Relaxed structures: amorphous Zr55Ti45

A learned potential made each cell by melting and quenching, and DFT then relaxed it at 0 K.

A cell of the glass, with its volume free (45 Ti and 55 Zr atoms), relaxed in r2SCAN:
100
Lattice="12.7188 0 0 0 12.7188 0 0 0 12.7188" pbc="T T T"
Zr 5.42 0.26 0.117
Ti 10.617 9.442 0.126
Ti 8.322 0.536 0.238
Ti 5.429 5.23 0.486
Zr 8.358 5.542 0.521
Ti 3.163 10.643 0.558
Zr 10.508 2.708 0.79
Ti 7.468 2.925 0.928
Ti 4.079 7.997 1.062
Zr 1.116 8.707 1.216
Ti 11.028 12.407 1.227
Zr 0.523 4.23 1.321
Ti 6.017 10.317 1.259
Zr 11.356 6.623 1.441
Zr 2.021 1.145 1.56
Zr 8.698 8.097 2.047
Ti 8.82 11.017 2.029
Ti 0.828 11.349 2.242
Zr 4.933 2.294 2.378
Ti 6.032 7.403 2.534
Ti 4.27 12.027 2.618
Zr 3.649 5.341 2.653
Zr 11.214 9.514 2.854
Ti 6.815 12.584 2.889
Zr 9.182 1.418 2.98
Zr 9.736 4.493 3.149
Zr 6.752 4.761 3.12
Zr 12.323 1.727 3.217
Ti 3.27 9.493 3.216
Zr 1.228 6.943 3.5
Ti 2.071 3.206 3.747
Ti 6.123 9.979 3.927
Zr 2.061 0.019 4.333
Zr 12.447 4.574 4.329
Ti 10.413 7.059 4.41
Zr 11.038 12.039 4.381
Ti 8.794 9.593 4.546
Zr 0.748 9.763 4.818
Ti 7.572 7.121 4.893
Zr 7.096 2.203 4.995
Zr 4.513 7.374 5.038
Ti 4.122 2.055 5.134
Ti 5.287 12.275 5.201
Ti 5.202 4.599 5.545
Ti 2.474 5.227 5.646
Zr 8.149 12.198 5.773
Zr 10.319 2.226 5.861
Zr 3.536 10.275 6.023
Zr 8.24 4.617 6.054
Ti 12.491 7.107 6.147
Zr 0.677 2.166 6.271
Ti 10.869 5.134 6.462
Ti 2.187 7.789 6.535
Zr 10.96 9.824 6.516
Ti 6.789 9.186 6.568
Ti 0.305 12.032 6.612
Zr 2.956 0.252 7.124
Ti 5.839 0.948 7.228
Ti 6.667 6.449 7.436
Zr 9.272 7.472 7.407
Ti 3.174 3.298 7.494
Ti 0.679 4.593 7.721
Ti 4.214 5.902 7.764
Ti 5.621 11.083 8.025
Zr 10.645 12.545 8.004
Zr 8.518 1.97 8.14
Zr 0.924 9.622 8.242
Zr 6.026 3.545 8.333
Ti 4.086 8.731 8.397
Zr 8.472 10.667 8.389
Ti 9.551 4.744 8.743
Zr 11.864 6.718 8.899
Zr 11.444 2.632 9.088
Ti 2.124 6.57 9.127
Ti 1.611 1.997 9.189
Ti 6.797 8.546 9.353
Ti 3.155 11.376 9.41
Ti 0.422 12.327 9.516
Ti 4.456 1.297 9.574
Zr 11.028 9.862 9.893
Ti 3.687 3.993 10.029
Zr 7.089 0.257 10.099
Zr 7.377 5.375 10.345
Zr 4.699 6.628 10.571
Zr 0.856 4.411 10.711
Ti 8.826 2.749 10.944
Zr 9.384 7.532 10.85
Zr 2.33 8.975 10.911
Zr 5.215 10.397 11.022
Zr 10.215 12.634 10.997
Ti 5.92 2.875 11.355
Zr 10.767 4.862 11.463
Zr 12.462 7.54 11.485
Zr 2.672 0.418 11.569
Zr 8.161 10.52 11.659
Zr 12.627 1.582 11.838
Zr 0.352 11.049 12.036
Zr 6.685 8.006 12.361
Zr 2.373 6.174 12.583
Zr 3.213 3.299 12.679

A cell of the glass, with its volume free (45 Ti and 55 Zr atoms), relaxed in r2SCAN:
100
Lattice="12.7233 0 0 0 12.7233 0 0 0 12.7233" pbc="T T T"
Zr 0.282 3.488 0.04
Ti 0.64 11.249 0.02
Zr 7.966 5.354 0.337
Ti 3.049 6.223 0.322
Ti 11.818 0.787 0.465
Zr 8.308 12.487 0.467
Ti 5.545 7.144 0.711
Ti 10.025 7.257 0.759
Zr 0.138 6.276 0.862
Ti 1.717 1.335 1.111
Zr 5.546 0.933 1.289
Zr 7.922 9.222 1.367
Zr 10.668 10.844 1.368
Zr 9.007 2.635 1.553
Zr 5.745 3.882 1.584
Zr 0.765 9.165 1.881
Zr 2.625 3.941 2.219
Ti 3.947 8.516 2.277
Ti 10.464 5.1 2.354
Ti 5.873 11.317 2.423
Zr 12.116 2.586 2.726
Zr 3.069 11.029 2.668
Zr 0.38 12.295 2.897
Ti 10.322 0.479 3.214
Zr 8.143 6.623 3.179
Ti 3.521 1.064 3.295
Ti 1.873 6.833 3.296
Zr 11.381 7.804 3.288
Ti 8.234 11.689 3.402
Zr 4.912 6.102 3.473
Ti 7.182 1.572 3.587
Ti 0.152 5.106 3.748
Ti 7.341 4.198 4.149
Zr 6.105 9.058 4.103
Ti 4.861 3.212 4.273
Ti 8.87 9.015 4.285
Zr 11.011 10.84 4.541
Ti 1.512 2.377 4.7
Zr 9.743 2.93 4.708
Ti 1.192 9.789 4.747
Ti 5.861 12.641 4.901
Ti 3.294 7.982 5.116
Ti 1.907 12.501 5.23
Zr 10.36 6.095 5.464
Zr 2.448 4.858 5.564
Zr 4.039 10.731 5.631
Zr 11.929 0.865 5.785
Ti 0.478 7.229 5.781
Ti 7.381 7.223 5.88
Zr 8.963 0.096 6.106
Ti 6.913 2.411 6.219
Ti 12.197 3.901 6.158
Ti 5.512 5.172 6.157
Ti 10.803 8.82 6.321
Zr 3.956 1.518 6.468
Ti 7.636 10.239 6.466
Ti 8.277 4.733 6.854
Ti 12.596 10.912 7.057
Zr 5.307 8.593 7.538
Zr 2.107 9.087 7.591
Ti 3.396 6.511 7.674
Zr 1.178 2.236 7.775
Zr 9.994 2.665 7.819
Ti 2.28 12.115 7.793
Zr 5.846 12.267 7.794
Ti 0.71 5.518 8.189
Zr 8.73 7.979 8.163
Zr 3.946 3.96 8.259
Ti 10.631 5.673 8.303
Ti 10.154 10.734 8.265
Zr 6.501 5.958 8.743
Ti 11.663 0.528 8.804
Zr 11.818 8.357 8.864
Zr 6.562 2.601 9.064
Zr 8.567 0.085 9.252
Zr 6.928 10.094 9.429
Zr 3.794 1.151 9.494
Ti 12.036 3.471 9.819
Zr 0.875 10.941 9.875
Zr 3.905 10.509 9.965
Zr 8.748 4.381 10.066
Zr 4.151 7.39 10.466
Zr 1.467 7.768 10.538
Zr 2.057 4.584 10.642
Ti 12.144 6.048 10.656
Ti 9.633 7.091 10.755
Zr 1.015 1.158 10.854
Ti 11.139 11.746 10.994
Zr 6.11 12.619 11.043
Zr 9.947 1.79 11.216
Zr 8.981 10.112 11.238
Zr 5.304 4.78 11.28
Zr 6.985 7.661 11.304
Zr 11.778 8.938 11.962
Zr 3.779 2.521 12.136
Ti 7.103 2.493 12.071
Ti 10.486 4.638 12.313
Ti 2.788 9.148 12.539
Zr 3.333 12.164 12.52
Zr 5.501 10.06 12.624

A cell of the glass, with its volume free (45 Ti and 55 Zr atoms), relaxed in r2SCAN:
100
Lattice="12.7217 0 0 0 12.7217 0 0 0 12.7217" pbc="T T T"
Zr 12.145 11.129 0.058
Ti 6.074 1.419 0.533
Ti 0.59 5.324 0.618
Zr 3.007 1.521 0.726
Ti 9.618 9.997 0.695
Zr 11.313 7.478 0.938
Zr 10.343 4.615 1.133
Ti 8.364 7.402 1.05
Zr 0.113 2.477 1.252
Zr 10.424 0.823 1.421
Zr 6.869 4.792 1.621
Zr 6.701 9.557 1.625
Zr 3.214 4.404 1.707
Ti 4.85 6.984 1.749
Zr 0.926 12.375 2.194
Ti 2.129 7.031 2.279
Zr 2.994 9.969 2.268
Zr 5.014 12.091 2.275
Zr 8.034 12.082 2.327
Ti 0.291 9.181 2.515
Ti 7.9 2.291 2.654
Ti 5.031 2.64 2.821
Zr 10.937 11.101 3.114
Ti 9.367 8.728 3.155
Zr 12.432 5.819 3.389
Zr 10.677 3.205 3.599
Ti 6.963 7.188 3.593
Ti 3.161 0.776 3.677
Zr 1.365 3.114 3.855
Zr 9.349 5.892 3.93
Ti 4.962 8.769 3.997
Ti 12.095 0.827 4.308
Zr 4.192 5.886 4.333
Ti 9.256 0.731 4.528
Zr 6.699 4.11 4.61
Zr 7.236 10.46 4.722
Zr 6.009 0.888 4.817
Zr 2.17 8.303 4.82
Zr 0.744 10.899 4.779
Zr 11.732 8.341 5.004
Ti 4.004 11.11 5.04
Zr 3.829 3.008 5.617
Ti 9.953 10.985 5.701
Ti 1.715 0.739 5.913
Zr 1.639 5.346 6.013
Ti 9.172 8.181 6.099
Zr 8.915 2.958 6.249
Zr 12.127 2.711 6.34
Zr 11.135 5.523 6.29
Ti 6.481 7.807 6.265
Ti 8.237 5.612 6.825
Ti 7.493 0.049 6.93
Ti 12.238 12.373 6.964
Zr 5.284 5.142 7.15
Zr 3.881 8.077 7.249
Ti 5.838 10.514 7.193
Zr 1.974 10.493 7.3
Ti 10.028 0.558 7.367
Zr 4.273 0.42 7.519
Ti 6.416 2.442 7.745
Zr 0.757 7.667 7.703
Zr 11.293 9.739 7.837
Zr 2.032 2.777 8.069
Zr 8.54 10.472 8.304
Ti 2.733 5.729 8.694
Ti 0.091 4.824 8.826
Ti 1.542 0.074 8.893
Zr 9.958 3.94 8.885
Zr 10.619 6.85 8.928
Zr 7.752 7.501 8.851
Ti 12.134 1.899 9.09
Ti 8.727 1.358 9.478
Ti 4.433 3.645 9.453
Ti 5.646 9.226 9.545
Ti 6.525 11.999 9.497
Ti 5.099 6.517 9.584
Zr 3.669 10.965 9.723
Zr 7.18 4.439 9.756
Ti 2.806 8.199 9.935
Zr 0.582 10.203 10.068
Zr 10.842 12.103 10.157
Ti 6.43 1.751 10.562
Ti 0.353 7.076 10.63
Zr 3.742 1.065 10.652
Zr 10.606 8.983 10.967
Zr 1.615 3.363 11.071
Ti 11.451 5.146 11.284
Zr 7.595 9.33 11.386
Zr 11.005 2.253 11.515
Ti 0.81 0.621 11.56
Ti 9.031 6.228 11.584
Zr 3.154 5.997 11.814
Zr 8.313 12.472 11.983
Ti 5.157 3.759 12.071
Ti 6.27 6.591 12.055
Ti 5.472 11.585 12.063
Zr 8.286 2.976 12.325
Ti 2.489 11.338 12.349
Zr 4.459 8.932 12.366
Zr 1.433 8.552 12.6
